Relaxed surfaces of Ge2Zr2PS (P4mm)

Miller indices refer to the conventional cell with roughly a = 3.6 Å, c = 8.1 Å. A slab's termination, or an adsorbate's site, needn't be the most stable one. Unless it was free, the lattice is the bulk crystal's, which may come from another functional.

A (001) slab (4 Ge, 2 P, 2 S and 4 Zr atoms), relaxed in r2SCAN with the first 6 atoms held:
12
Lattice="3.6281 0 0 0 3.6281 0 0 0 29.4257" pbc="T T F"
S 0 0 6.226
Zr 1.814 1.814 7.148
Ge 1.814 0 9.379
Ge 0 1.814 9.379
Zr 0 0 11.684
P 1.814 1.814 12.492
S 0 0 14.433
Zr 1.814 1.814 15.261
Ge 1.814 0 17.534
Ge 0 1.814 17.534
Zr 0 0 19.836
P 1.814 1.814 20.587

A (001) slab with H added as an adsorbate (16 Ge, 1 H, 8 P, 8 S and 16 Zr atoms), relaxed in r2SCAN with the first 24 atoms held:
49
Lattice="7.2563 0 0 0 7.2563 0 0 0 29.4257" pbc="T T F"
S 0 0 6.226
S 3.628 0 6.226
S 0 3.628 6.226
S 3.628 3.628 6.226
Zr 1.814 1.814 7.148
Zr 5.442 1.814 7.148
Zr 1.814 5.442 7.148
Zr 5.442 5.442 7.148
Ge 1.814 0 9.379
Ge 5.442 0 9.379
Ge 0 1.814 9.379
Ge 3.628 1.814 9.379
Ge 1.814 3.628 9.379
Ge 5.442 3.628 9.379
Ge 0 5.442 9.379
Ge 3.628 5.442 9.379
Zr 0 0 11.684
Zr 3.628 0 11.684
Zr 0 3.628 11.684
Zr 3.628 3.628 11.684
P 1.814 1.814 12.492
P 5.442 1.814 12.492
P 1.814 5.442 12.492
P 5.442 5.442 12.492
S 0.001 0.001 14.44
S 3.628 0.001 14.44
S 0.001 3.628 14.44
S 3.628 3.628 14.44
Zr 1.814 1.814 15.263
Zr 5.442 1.814 15.27
Zr 1.814 5.442 15.27
Zr 5.442 5.442 15.266
Ge 1.814 0.007 17.547
Ge 0.007 1.814 17.547
Ge 3.621 1.814 17.547
Ge 1.814 3.621 17.547
Ge 5.442 3.634 17.538
Ge 3.634 5.442 17.538
Ge 7.25 5.442 17.538
Ge 5.442 7.25 17.538
Zr 3.657 3.657 19.835
Zr 7.228 3.657 19.835
Zr 3.657 7.228 19.835
Zr 7.228 7.228 19.835
P 5.442 1.814 20.598
P 1.814 5.442 20.598
P 5.442 5.442 20.631
P 1.814 1.814 20.728
H 1.814 1.814 22.146

A (001) slab with S added as an adsorbate (16 Ge, 8 P, 9 S and 16 Zr atoms), relaxed in r2SCAN with the first 24 atoms held:
49
Lattice="7.2563 0 0 0 7.2563 0 0 0 29.4257" pbc="T T F"
S 0 0 6.226
S 3.628 0 6.226
S 0 3.628 6.226
S 3.628 3.628 6.226
Zr 1.814 1.814 7.148
Zr 5.442 1.814 7.148
Zr 1.814 5.442 7.148
Zr 5.442 5.442 7.148
Ge 1.814 0 9.379
Ge 5.442 0 9.379
Ge 0 1.814 9.379
Ge 3.628 1.814 9.379
Ge 1.814 3.628 9.379
Ge 5.442 3.628 9.379
Ge 0 5.442 9.379
Ge 3.628 5.442 9.379
Zr 0 0 11.684
Zr 3.628 0 11.684
Zr 0 3.628 11.684
Zr 3.628 3.628 11.684
P 1.814 1.814 12.492
P 5.442 1.814 12.492
P 1.814 5.442 12.492
P 5.442 5.442 12.492
S 0 0.002 14.429
S 0 3.626 14.429
S 3.628 0.006 14.451
S 3.628 3.622 14.451
Zr 1.815 1.814 15.264
Zr 5.441 1.814 15.264
Zr 1.815 5.442 15.261
Zr 5.441 5.442 15.261
Ge 0 1.814 17.485
Ge 1.812 3.629 17.54
Ge 5.445 3.629 17.54
Ge 0 5.442 17.492
Ge 1.812 7.255 17.54
Ge 5.445 7.255 17.54
Ge 3.628 1.814 17.634
Ge 3.628 5.442 17.556
Zr 0 3.679 19.77
Zr 0 7.205 19.77
Zr 3.628 3.743 19.885
Zr 3.628 7.142 19.885
P 1.723 1.814 20.578
P 5.534 1.814 20.578
P 1.823 5.442 20.702
P 5.433 5.442 20.702
S 0 1.814 21.992

A (001) slab with S added as an adsorbate (16 Ge, 8 P, 9 S and 16 Zr atoms), relaxed in r2SCAN with the first 24 atoms held:
49
Lattice="7.2563 0 0 0 7.2563 0 0 0 29.4257" pbc="T T F"
S 0 0 6.226
S 3.628 0 6.226
S 0 3.628 6.226
S 3.628 3.628 6.226
Zr 1.814 1.814 7.148
Zr 5.442 1.814 7.148
Zr 1.814 5.442 7.148
Zr 5.442 5.442 7.148
Ge 1.814 0 9.379
Ge 5.442 0 9.379
Ge 0 1.814 9.379
Ge 3.628 1.814 9.379
Ge 1.814 3.628 9.379
Ge 5.442 3.628 9.379
Ge 0 5.442 9.379
Ge 3.628 5.442 9.379
Zr 0 0 11.684
Zr 3.628 0 11.684
Zr 0 3.628 11.684
Zr 3.628 3.628 11.684
P 1.814 1.814 12.492
P 5.442 1.814 12.492
P 1.814 5.442 12.492
P 5.442 5.442 12.492
S 0.001 0.001 14.435
S 3.627 0.001 14.435
S 0.001 3.627 14.435
S 3.627 3.627 14.435
Zr 1.814 1.814 15.258
Zr 5.442 1.814 15.268
Zr 1.814 5.442 15.268
Zr 5.442 5.442 15.257
Ge 1.814 0.009 17.546
Ge 0.009 1.814 17.546
Ge 3.619 1.814 17.546
Ge 1.814 3.619 17.546
Ge 5.442 3.635 17.537
Ge 3.635 5.442 17.537
Ge 7.249 5.442 17.537
Ge 5.442 7.249 17.537
Zr 3.648 3.648 19.844
Zr 7.236 3.648 19.844
Zr 3.648 7.236 19.844
Zr 7.236 7.236 19.844
P 1.814 1.814 20.585
P 5.442 1.814 20.569
P 1.814 5.442 20.569
P 5.442 5.442 20.666
S 1.814 1.814 22.585
